Relaxed structures from a DFT study of these cases:
- an O vacancy with added 2 H near the interface of amorphous HfO2 on amorphous InGa3Zn2O8
- an O vacancy near the interface of amorphous HfO2 on amorphous InGa3Zn2O8

They can include metastable forms and reference structures, such as a clean host or a free molecule. Learned potentials proposed many of the starting structures, and made any amorphous part.

A periodic cell (Ga30H2Hf40In10O159Zn20, charge +2), relaxed in r2SCAN:
261
Lattice="11 0 0 0 11 0 0 0 25.96" pbc="T T T"
Ga 0.914 4.814 0.238
O 0.648 1.29 0.316
Ga 1.867 9.312 0.537
O 4.327 10.985 0.645
O 4.561 5.724 0.73
O 0.664 7.952 0.785
O 3.525 8.455 0.908
Zn 4.793 1.887 0.971
In 9.683 2.496 1.044
O 10.313 5.795 0.968
O 7.709 9.956 1.343
Zn 7.305 0.859 1.735
O 1.881 5.514 1.707
O 7.223 5.881 1.686
Zn 7.118 7.972 1.78
In 9.808 9.855 1.807
O 1.049 10.338 1.892
Zn 5.754 4.586 2.041
Ga 1.397 1.313 2.052
O 3.16 2.035 2.125
O 6.231 2.641 2.143
Ga 4.559 9.786 2.09
O 0.599 3.078 2.294
Ga 0.542 6.776 2.296
O 9.106 7.798 2.287
O 9.365 0.898 2.409
In 3.517 6.796 2.43
Ga 8.909 5.625 2.539
O 8.903 3.739 2.592
Zn 2.662 3.844 2.651
O 5.301 8.097 2.858
O 5.788 0.092 2.965
O 1.735 7.872 3.189
O 4.282 4.895 3.332
O 3.379 10.214 3.45
O 10.582 5.818 3.576
Zn 4.088 1.068 3.659
Zn 7.5 2.938 3.66
Ga 1.55 9.715 3.672
Ga 0.165 4.083 3.817
O 1.162 0.804 3.97
O 10.267 9.712 3.984
O 8.112 6.134 4.265
In 10.048 0.844 4.435
In 9.017 8.024 4.427
O 1.896 4.321 4.522
Ga 6.717 10.715 4.487
Ga 5.502 7.883 4.731
O 7.099 8.964 4.726
O 7.955 1.123 4.831
O 3.619 6.949 4.778
O 10.297 2.95 4.978
Ga 3.502 5.082 5.045
O 3.695 2.153 5.153
O 6.587 3.708 5.154
O 1.647 9.409 5.527
Ga 7.274 5.312 5.651
O 5.8 0.389 5.939
In 1.88 1.442 5.853
O 5.963 6.558 5.924
Ga 2.785 8.088 5.957
Zn 5.018 3.025 6.171
O 4.543 8.829 6.291
O 9.764 7.943 6.35
O 10.808 0.428 6.484
Zn 10.982 9.412 6.495
Ga 7.394 1.34 6.653
Ga 10.417 3.406 6.744
O 3.728 4.656 6.873
O 10.938 5.142 6.965
Ga 4.612 10.538 7.033
O 2.915 0.229 7.275
O 1.107 2.788 7.251
O 8.23 5.247 7.264
Ga 9.674 6.429 7.328
Zn 1.789 5.256 7.415
O 2.074 7.281 7.43
O 9.038 2.401 7.496
Zn 5.608 7.535 7.517
O 8.203 10.865 7.529
O 6.269 2.494 7.564
Ga 9.823 0.682 8.062
O 0.313 9.761 8.506
O 7.044 8.126 8.645
Ga 2.035 10.464 8.707
O 5.473 10.683 8.653
In 7.667 3.67 8.772
Zn 1.819 2.602 8.948
Ga 4.25 4.767 8.889
Ga 7.229 9.935 8.918
O 4.514 6.8 8.964
O 10.107 6.927 9.056
Zn 5.316 1.631 9.154
O 3.802 2.922 9.162
Ga 2.749 7.419 9.179
O 3.315 9.287 9.316
O 2.421 5.452 9.392
O 6.051 4.824 9.465
Ga 10.795 8.505 9.786
O 1.87 0.79 9.943
O 9.845 0.924 9.905
O 7.108 2.061 10.08
O 9.274 4.028 10.079
In 6.343 6.829 10.217
Ga 9.636 5.766 10.409
O 1.405 7.865 10.466
Ga 8.091 0.462 10.559
O 1.222 3.253 10.673
Ga 4.341 10.049 10.702
O 4.692 0.857 11.044
O 9.573 9.163 10.961
Zn 0.337 0.337 11.091
O 5.88 9.029 11.136
Ga 1.874 5.017 11.187
O 8.212 6.594 11.211
H 6.668 9.595 11.195
In 3.058 2.175 11.306
O 0.063 5.514 11.54
O 3.531 4.223 11.596
Zn 6.243 2.234 11.771
In 10.329 3.219 11.767
O 5.341 6.568 12.014
Ga 8.903 7.991 12.187
O 3.542 9.221 12.227
Ga 1.789 8.324 12.296
O 7.474 0.763 12.37
O 0.829 9.925 12.357
Ga 4.827 4.968 12.606
O 10.705 1.389 12.667
O 2.126 6.488 12.765
Zn 5.483 8.215 13.032
O 2.586 1.274 13.081
O 5.915 3.534 13.059
O 7.511 8.618 13.241
O 1.098 3.792 13.262
O 10.2 7.445 13.386
O 9.488 4.338 13.454
Zn 10.44 10.549 13.511
Zn 2.854 10.448 13.574
Hf 0.204 5.568 13.703
H 7.876 9.197 13.936
Hf 7.076 0.702 14.316
Hf 1.226 2.114 14.289
O 1.898 8.519 14.332
O 4.236 5.162 14.4
O 8.812 10.6 14.649
Hf 3.113 6.913 14.756
O 4.923 7.896 14.85
O 5.324 1.711 14.99
Zn 9.496 7.491 15.14
O 0.459 0.087 15.235
Hf 5.441 3.758 15.174
O 1.595 5.663 15.239
O 10.473 2.493 15.305
O 6.078 10.314 15.329
O 8.012 2.038 15.41
Hf 8.953 3.976 15.434
O 7.071 4.838 15.491
O 3.067 10.575 15.486
O 10.146 5.654 15.581
O 2.477 2.682 15.715
Hf 9.684 0.85 16.1
O 7.996 7.805 16.187
Hf 1.431 9.476 16.211
Hf 4.6 0.431 16.446
Hf 6.133 8.557 16.433
O 10.852 7.969 16.644
O 2.594 7.587 16.664
Hf 0.763 6.059 17.058
O 5.282 3.823 17.157
O 0.291 3.936 17.183
O 8.57 4.256 17.475
O 5.451 6.998 17.535
O 10.097 10.306 17.488
Hf 2.062 3.072 17.576
O 4.763 9.61 17.577
O 6.098 1.031 17.739
Hf 6.884 5.449 17.784
O 9.491 1.765 17.9
Hf 9.063 8.454 17.908
O 2.179 9.968 17.949
O 3.605 1.642 17.95
O 2.377 5.036 18.039
O 7.362 9.522 18.035
Hf 3.616 8.021 18.454
O 1.079 1.558 18.572
O 8.201 6.741 18.701
Hf 10.072 3.584 18.786
Hf 5.387 2.693 18.884
O 10.778 5.733 18.871
O 1.668 7.537 19.103
Hf 10.274 0.399 19.22
Hf 2.768 0.336 19.429
O 6.189 4.626 19.433
Hf 6.639 10.953 19.41
O 10.13 8.352 19.612
O 3.884 6.447 19.75
O 7.076 2.025 19.871
Hf 1.819 5.641 19.979
O 4.767 0.875 20.073
O 0.908 3.798 20.115
O 8.874 4.444 20.146
O 3.492 9.391 20.076
O 8.564 10.733 20.155
O 0.88 10.67 20.253
O 9.967 2.053 20.449
O 4.221 3.385 20.417
Hf 9.477 6.387 20.433
Hf 0.914 8.694 20.649
O 2.434 1.554 21.121
O 6.287 9.732 21.052
Hf 4.777 5.264 21.2
Hf 7.714 3.251 21.34
O 0.413 6.679 21.327
O 8.143 7.628 21.346
Hf 0.643 2.311 21.511
O 2.695 5.519 21.786
Hf 4.469 8.986 21.889
Hf 8.247 9.567 21.884
Hf 4.273 1.962 22.03
O 6.668 4.853 21.991
O 5.377 7.127 22.044
O 10.373 9.4 22.015
O 2.357 8.359 22.131
O 9.14 5.55 22.386
O 6.282 2.111 22.504
O 4.251 10.914 22.521
O 4.294 3.936 22.905
Hf 7.302 6.618 22.94
O 8.735 2.788 23.011
O 0.515 3.499 23.086
Hf 1.689 6.701 23.127
O 0.504 0.926 23.201
O 7.356 8.636 23.546
O 8.784 10.73 23.536
Hf 10.786 10.143 23.819
Hf 9.682 4.388 23.931
O 3.222 1.689 24.021
O 0.396 8.163 24
O 4.343 8.885 24.021
Hf 7.14 2.155 24.417
O 3.184 6.33 24.411
O 0.371 5.756 24.54
O 5.877 5.915 24.481
O 6.111 0.265 24.648
Hf 1.31 2.184 24.641
Hf 3.965 10.826 24.553
O 8.613 6.385 24.671
Hf 4.191 4.453 24.792
O 1.947 10.241 24.926
O 8.129 3.816 25.205
Hf 7.562 9.961 25.175
O 5.474 2.976 25.397
Hf 10.248 7.326 25.428
Hf 4.724 7.425 25.361
O 10.744 3.468 25.514
O 2.383 3.807 25.49
O 9.683 9.382 25.56
Zn 7.273 5.421 25.811
O 8.22 1.191 25.88
O 6.37 8.362 25.947

A periodic cell (Ga30H2Hf40In10O159Zn20, charge +1, net moment 1 μB), relaxed in r2SCAN:
261
Lattice="11 0 0 0 11 0 0 0 25.96" pbc="T T T"
O 6.29 8.403 0.001
Ga 0.863 4.834 0.21
O 0.636 1.333 0.361
Ga 1.834 9.346 0.54
O 4.531 5.736 0.727
O 4.307 10.982 0.657
O 0.525 8.072 0.831
O 3.468 8.45 0.907
Zn 4.795 1.883 0.969
O 10.289 5.825 0.956
In 9.736 2.433 1.069
O 7.716 9.957 1.316
Zn 7.301 0.843 1.711
O 1.855 5.515 1.677
O 7.199 5.855 1.697
Zn 7.102 7.963 1.763
In 9.82 9.803 1.794
O 1.086 10.373 1.917
Ga 1.438 1.304 2.095
O 6.242 2.606 2.141
Zn 5.745 4.559 2.07
Ga 4.538 9.764 2.083
O 3.191 2.033 2.157
O 0.626 3.053 2.349
Ga 0.539 6.781 2.27
O 9.052 7.777 2.297
O 9.374 0.847 2.432
O 8.914 3.71 2.543
Ga 8.92 5.595 2.504
In 3.503 6.759 2.454
Zn 2.669 3.843 2.684
O 5.272 8.068 2.844
O 5.81 0.047 2.986
O 1.752 7.851 3.154
O 4.285 4.884 3.367
O 3.392 10.167 3.47
Zn 7.577 2.847 3.619
O 10.615 5.805 3.558
Zn 4.104 1.02 3.672
Ga 1.556 9.665 3.7
Ga 0.215 4.081 3.864
O 10.364 9.627 3.946
O 1.228 0.768 4.024
O 8.19 6.048 4.256
In 10.137 0.796 4.439
In 9.101 7.941 4.444
Ga 6.794 10.64 4.464
O 1.945 4.269 4.562
Ga 5.514 7.847 4.69
O 7.148 8.874 4.688
O 3.546 6.889 4.85
O 8.075 0.967 4.898
O 10.304 2.952 4.993
O 6.68 3.516 5.141
O 3.753 1.982 5.244
Ga 3.526 5.034 5.152
Ga 7.274 5.171 5.538
O 1.712 9.335 5.568
O 5.937 6.401 5.716
O 5.955 0.252 5.991
In 1.972 1.234 5.965
Ga 2.842 8.031 6.085
Zn 5.123 2.877 6.196
O 4.656 8.689 6.332
O 10.886 0.284 6.448
O 9.782 7.904 6.405
Zn 0.089 9.284 6.608
Ga 7.542 1.151 6.732
Ga 10.502 3.392 6.757
O 4.111 4.502 6.843
Ga 4.828 10.375 7.105
O 8.045 5.179 7.239
O 10.669 5.152 7.167
O 1.071 2.572 7.32
O 3.133 0.043 7.36
Zn 5.727 7.236 7.395
O 9.123 2.3 7.476
Ga 9.257 6.569 7.54
O 6.387 2.312 7.623
O 2.158 7.386 7.664
O 8.377 10.772 7.773
Ga 10.039 0.649 8.053
Zn 1.079 5.817 8.176
O 7.464 7.63 8.233
O 0.558 9.752 8.556
In 7.776 3.617 8.682
O 5.826 10.396 8.657
Ga 4.281 4.637 8.767
Ga 7.545 9.416 8.812
Ga 2.307 10.331 8.841
O 4.645 6.653 8.893
Zn 1.859 2.595 8.993
O 10.363 6.898 9.103
Zn 5.554 1.537 9.197
O 3.865 2.83 9.161
Ga 2.941 7.378 9.406
O 3.562 9.162 9.536
O 6.074 4.583 9.553
O 2.478 5.446 9.566
O 10.252 0.989 9.831
Ga 10.888 8.661 9.904
O 2.112 0.734 9.966
O 9.106 9.229 10.033
O 7.397 2.007 10.144
O 9.237 4.132 10.095
In 6.423 6.59 10.135
Ga 9.752 5.82 10.515
O 6.607 8.863 10.501
O 1.45 7.825 10.585
Ga 4.976 9.865 10.597
O 4.959 0.729 10.848
O 1.353 3.137 10.768
Ga 8.757 1.001 10.908
O 8.287 6.692 11.127
Zn 0.687 0.373 11.165
In 3.354 2.039 11.231
Ga 2.001 4.842 11.408
Ga 8.212 8.528 11.513
O 0.104 5.313 11.643
O 3.706 4.066 11.707
Zn 7.132 2.971 11.798
In 10.383 3.192 11.838
H 5.942 0.864 11.946
O 5.356 6.662 11.929
O 0.141 9.589 11.851
H 8.63 10.787 11.873
O 4.63 9.414 12.343
Ga 1.157 8.028 12.475
O 6.687 1.111 12.615
Ga 4.93 5.053 12.575
O 10.893 1.283 12.721
O 2.174 6.309 12.809
O 2.728 0.915 12.875
O 6.353 3.995 13.103
Zn 5.84 8.15 13.183
O 7.779 8.517 13.248
O 1.301 3.666 13.345
O 10.596 7.362 13.331
Zn 10.223 10.448 13.379
Zn 3.45 10.198 13.543
O 9.697 4.149 13.744
Hf 0.264 5.468 13.834
O 2.115 8.603 14.018
Hf 1.443 1.86 14.102
O 4.341 5.237 14.381
Hf 7.053 0.83 14.519
Zn 9.013 7.574 14.518
Hf 3.194 6.934 14.699
O 8.796 10.804 14.657
O 4.978 7.912 14.916
O 5.438 2.05 15.031
O 0.445 10.846 15
Hf 5.72 4.038 15.177
O 1.659 5.686 15.349
O 8.264 2.234 15.401
O 3.204 10.514 15.426
O 5.901 10.548 15.44
O 2.807 2.287 15.588
O 7.305 5.123 15.647
O 10.074 5.962 15.551
O 0.177 2.292 15.683
Hf 9.118 4.131 15.784
Hf 9.832 0.886 16.079
O 7.967 7.992 16.075
Hf 1.509 9.501 16.118
Hf 4.331 0.903 16.316
Hf 6.112 8.781 16.497
O 2.687 7.719 16.584
O 10.954 8.125 16.676
O 5.364 4.032 17.135
O 10.91 4.168 17.062
Hf 0.666 6.231 17.067
Hf 1.695 3.011 17.171
O 10.055 10.413 17.46
O 5.441 7.153 17.579
O 5.851 1.201 17.666
O 8.415 4.277 17.712
Hf 9.105 8.519 17.739
O 2.089 10.275 17.802
O 9.424 1.848 17.87
Hf 6.829 5.591 17.879
O 4.842 9.707 17.926
O 7.421 9.675 17.935
O 3.401 1.942 17.984
O 2.144 4.845 18.005
Hf 3.633 8.059 18.452
O 0.908 1.819 18.567
O 8.215 6.872 18.654
Hf 5.224 2.846 18.858
Hf 10.004 3.658 18.906
O 10.722 5.791 18.898
O 1.62 7.536 18.963
Hf 10.031 0.448 19.228
Hf 6.372 10.954 19.255
Hf 2.608 0.515 19.381
O 6.081 4.743 19.514
O 10.114 8.465 19.53
O 3.803 6.457 19.696
O 6.874 2.084 19.817
Hf 1.743 5.631 19.925
O 4.572 0.935 20.029
O 3.167 9.444 20.071
O 8.335 10.814 20.117
O 0.725 10.8 20.174
O 0.68 3.923 20.322
O 8.81 4.554 20.255
Hf 9.446 6.521 20.441
O 9.793 2.103 20.457
O 4.135 3.456 20.466
Hf 0.93 8.783 20.531
O 6.104 9.757 20.952
O 2.299 1.643 21.149
Hf 4.71 5.328 21.23
Hf 7.574 3.277 21.286
O 0.39 6.807 21.261
O 8.023 7.698 21.295
Hf 0.487 2.319 21.544
O 2.619 5.584 21.754
Hf 8.088 9.637 21.811
Hf 4.327 9.049 21.87
O 10.255 9.463 21.933
Hf 4.168 2.021 22.026
O 6.616 4.91 22.029
O 5.27 7.195 22.023
O 2.264 8.437 22.152
O 6.19 2.152 22.502
O 9.136 5.738 22.454
O 4.17 10.966 22.516
O 8.676 2.843 22.932
O 4.219 3.992 22.924
Hf 7.238 6.686 22.945
O 0.446 3.502 23.128
Hf 1.616 6.756 23.092
O 0.408 0.944 23.229
O 7.221 8.706 23.501
O 8.667 10.775 23.482
Hf 10.654 10.153 23.741
Hf 9.628 4.412 23.886
O 3.16 1.724 24.025
O 0.312 8.2 23.967
O 4.285 8.93 24.003
Hf 7.098 2.2 24.393
O 3.099 6.372 24.409
O 0.309 5.792 24.527
O 5.798 5.973 24.464
Hf 3.917 10.866 24.557
O 6.061 0.314 24.662
Hf 1.256 2.194 24.653
O 8.493 6.534 24.726
Hf 4.134 4.49 24.814
O 1.927 10.28 24.939
O 8.028 3.911 25.086
Hf 7.497 9.977 25.152
Hf 4.644 7.465 25.346
O 5.424 3.006 25.399
Hf 10.187 7.355 25.406
O 10.665 3.498 25.516
O 2.324 3.824 25.481
O 9.602 9.416 25.498
Zn 7.189 5.473 25.803
O 8.2 1.259 25.868

A periodic cell (Ga30H2Hf40In10O159Zn20, charge +4), relaxed in r2SCAN:
261
Lattice="11 0 0 0 11 0 0 0 25.96" pbc="T T T"
Ga 0.916 4.8 0.231
O 0.65 1.272 0.289
Ga 1.867 9.301 0.523
O 4.332 10.975 0.643
O 4.556 5.709 0.728
O 0.653 7.949 0.791
O 3.526 8.447 0.902
Zn 4.795 1.875 0.97
In 9.677 2.482 1.024
O 10.318 5.778 0.958
O 7.708 9.933 1.343
Zn 7.301 0.835 1.737
O 1.879 5.492 1.707
O 7.21 5.85 1.683
Zn 7.107 7.946 1.765
In 9.808 9.825 1.788
O 1.062 10.332 1.879
Ga 1.399 1.293 2.031
Zn 5.735 4.57 2.039
O 3.16 2.02 2.132
Ga 4.553 9.774 2.09
O 6.222 2.626 2.162
O 0.592 3.048 2.276
Ga 0.541 6.753 2.293
O 9.081 7.752 2.273
O 9.348 0.879 2.393
In 3.512 6.781 2.417
Ga 8.904 5.612 2.523
O 8.917 3.721 2.598
Zn 2.647 3.827 2.649
O 5.294 8.072 2.862
O 5.789 0.07 2.974
O 1.74 7.847 3.182
O 4.264 4.887 3.352
O 3.38 10.198 3.458
O 10.577 5.799 3.575
Zn 4.083 1.059 3.657
Zn 7.505 2.92 3.653
Ga 1.548 9.688 3.654
Ga 0.131 4.047 3.793
O 10.279 9.658 3.934
O 1.149 0.778 3.967
O 8.104 6.096 4.269
In 10.031 0.798 4.398
In 9.02 7.987 4.409
O 1.868 4.261 4.529
Ga 6.717 10.673 4.486
Ga 5.504 7.838 4.722
O 3.592 6.944 4.812
O 7.095 8.923 4.758
O 7.958 1.051 4.879
O 10.275 2.915 4.969
Ga 3.441 5.082 5.043
O 3.69 2.09 5.204
O 6.622 3.622 5.21
O 1.657 9.41 5.516
Ga 7.274 5.264 5.644
In 1.853 1.388 5.842
O 5.799 0.369 5.944
O 5.932 6.483 5.902
Ga 2.789 8.102 5.983
Zn 4.995 3.033 6.168
O 9.775 7.882 6.338
O 4.554 8.809 6.319
O 10.658 0.283 6.418
Zn 0.011 9.33 6.493
Ga 7.343 1.335 6.67
Ga 10.392 3.352 6.73
O 3.662 4.694 6.896
O 10.959 5.07 7.022
Ga 4.566 10.548 6.979
O 2.884 0.191 7.299
O 0.951 2.539 7.312
O 8.234 5.195 7.263
Ga 9.677 6.37 7.309
O 8.97 2.343 7.457
Zn 1.776 5.388 7.458
O 2.096 7.372 7.521
Zn 5.508 7.413 7.491
O 6.221 2.483 7.621
O 8.041 10.863 7.765
Ga 9.763 0.622 7.975
O 0.391 9.716 8.488
O 6.998 8.003 8.587
O 5.371 10.716 8.647
In 7.684 3.634 8.774
Ga 7.007 9.793 8.846
Ga 2.08 10.449 8.779
Ga 4.21 4.794 8.885
Zn 1.788 2.623 8.951
O 4.498 6.787 9.027
O 10.108 6.896 9.037
Zn 5.233 1.706 9.126
O 3.725 2.994 9.154
Ga 2.731 7.48 9.312
O 2.377 5.538 9.443
O 6.036 4.76 9.472
O 3.327 9.298 9.529
Ga 10.736 8.516 9.723
O 9.882 0.749 9.768
O 1.889 0.818 9.972
O 9.315 3.989 10.062
O 7.248 2.027 10.172
In 6.387 6.726 10.189
Ga 9.669 5.729 10.385
O 1.279 7.906 10.587
O 1.232 3.293 10.706
O 6.442 9.608 10.697
Ga 4.56 10.185 10.681
O 9.424 9.183 10.819
Zn 0.351 0.283 11.002
Ga 8.549 1.022 11.024
O 4.671 1.058 10.973
Ga 1.896 5.09 11.208
O 8.242 6.543 11.21
In 2.983 2.234 11.383
H 6.821 10.143 11.433
O 3.539 4.281 11.636
O 0.057 5.481 11.581
Zn 6.126 2.212 11.764
In 10.409 3.303 11.838
O 5.393 6.668 12.004
Ga 8.87 8.015 12.103
O 9.974 1.302 12.254
O 7.254 0.593 12.37
O 4.212 9.544 12.369
O 0.669 9.979 12.367
Ga 1.144 8.179 12.498
Ga 4.891 5.03 12.597
O 2.035 6.463 12.799
O 2.322 1.212 13.048
O 5.907 3.544 13.063
Zn 5.511 8.287 13.112
O 7.519 8.591 13.219
O 10.331 7.538 13.263
O 1.042 3.643 13.375
O 9.458 4.364 13.455
Zn 2.917 10.387 13.504
Zn 10.338 10.682 13.518
Hf 0.236 5.462 13.764
H 7.865 9.219 13.885
O 1.94 8.602 14.229
Hf 6.984 0.717 14.354
O 4.227 5.21 14.362
Hf 1.379 2.072 14.598
Hf 3.115 6.949 14.731
O 8.749 10.628 14.651
O 4.926 7.866 14.907
O 5.265 1.724 15.01
Zn 9.566 7.534 15.091
O 0.415 0.143 15.206
O 10.464 2.485 15.249
Hf 5.35 3.769 15.206
O 1.62 5.676 15.256
O 6.036 10.314 15.346
O 7.979 2.064 15.401
Hf 8.878 3.994 15.412
O 2.974 10.735 15.446
O 7.014 4.834 15.482
O 10.137 5.677 15.548
O 2.643 2.823 15.849
Hf 9.633 0.88 16.105
O 8.041 7.879 16.117
Hf 1.419 9.53 16.233
Hf 4.561 0.417 16.499
Hf 6.154 8.554 16.452
O 2.581 7.666 16.615
O 10.874 7.999 16.594
Hf 0.783 6.092 17.076
O 5.284 3.841 17.187
O 0.361 3.937 17.164
O 8.589 4.275 17.439
O 4.735 9.6 17.545
O 10.131 10.326 17.459
O 5.47 7.001 17.558
O 6.096 1.026 17.741
Hf 2.102 3.147 17.768
Hf 6.875 5.445 17.802
O 9.478 1.782 17.891
Hf 9.069 8.473 17.888
O 2.179 10.025 17.93
O 3.611 1.646 17.998
O 2.407 5.146 18.04
O 7.365 9.528 18.037
Hf 3.615 8.012 18.456
O 1.077 1.554 18.561
O 8.212 6.756 18.66
Hf 10.085 3.597 18.756
Hf 5.411 2.692 18.905
O 10.784 5.733 18.853
O 1.661 7.567 19.079
Hf 10.301 0.415 19.211
Hf 6.67 10.97 19.433
Hf 2.795 0.329 19.465
O 6.205 4.631 19.453
O 10.131 8.358 19.591
O 3.881 6.471 19.778
O 7.107 2.037 19.87
O 1.026 3.77 19.992
Hf 1.828 5.681 19.998
O 3.529 9.395 20.047
O 4.801 0.883 20.092
O 8.887 4.451 20.111
O 0.895 10.67 20.25
O 8.596 10.746 20.156
O 10.008 2.089 20.423
O 4.215 3.393 20.404
Hf 9.47 6.394 20.419
Hf 0.892 8.701 20.665
O 2.455 1.556 21.117
O 6.308 9.74 21.054
Hf 4.778 5.261 21.221
Hf 7.736 3.271 21.348
O 0.409 6.675 21.314
O 8.151 7.629 21.339
Hf 0.671 2.325 21.502
O 2.693 5.512 21.797
Hf 4.48 8.979 21.886
Hf 8.259 9.57 21.891
Hf 4.294 1.96 22.041
O 6.668 4.851 22
O 5.388 7.125 22.047
O 10.384 9.396 22.016
O 2.366 8.35 22.103
O 9.136 5.528 22.36
O 6.298 2.115 22.493
O 4.252 10.907 22.512
O 4.302 3.934 22.904
Hf 7.31 6.617 22.94
O 8.748 2.785 23.01
O 0.532 3.518 23.056
Hf 1.697 6.702 23.139
O 0.515 0.934 23.167
O 7.377 8.63 23.546
O 8.798 10.732 23.537
Hf 10.801 10.149 23.823
Hf 9.685 4.389 23.93
O 3.235 1.684 24.015
O 0.403 8.163 23.998
O 4.347 8.876 24.012
Hf 7.148 2.144 24.415
O 3.186 6.323 24.412
O 0.375 5.752 24.534
O 5.882 5.908 24.48
Hf 3.972 10.817 24.549
O 6.113 0.257 24.634
Hf 1.319 2.18 24.628
O 8.624 6.357 24.659
Hf 4.198 4.443 24.8
O 1.947 10.232 24.911
O 8.146 3.794 25.217
Hf 7.567 9.958 25.176
O 5.482 2.968 25.4
Hf 10.25 7.318 25.422
Hf 4.728 7.418 25.357
O 10.753 3.453 25.494
O 2.387 3.797 25.485
O 9.688 9.376 25.555
Zn 7.274 5.398 25.805
O 8.213 1.169 25.879
O 6.373 8.354 25.936
